Relaxed crystal structures

Cr3VO6 (P-1), relaxed in r2SCAN+U:
{"group": "P-1", "cell": {"a": 10.795, "b": 5.405, "c": 5.392, "alpha": 54.9, "beta": 54.95, "gamma": 55.08}, "sites": [["V", "2i", 0.9254, 0.3505, 0.3523], ["Cr", "2i", 0.4238, 0.3469, 0.3476], ["Cr", "2i", 0.8236, 0.1574, 0.1537], ["Cr", "2i", 0.3281, 0.1494, 0.1524], ["O", "2i", 0.0264, 0.945, 0.2459], ["O", "2i", 0.5284, 0.9446, 0.2502], ["O", "2i", 0.873, 0.5576, 0.9434], ["O", "2i", 0.3763, 0.5532, 0.944], ["O", "2i", 0.2243, 0.2437, 0.5556], ["O", "2i", 0.7216, 0.2508, 0.557]]}
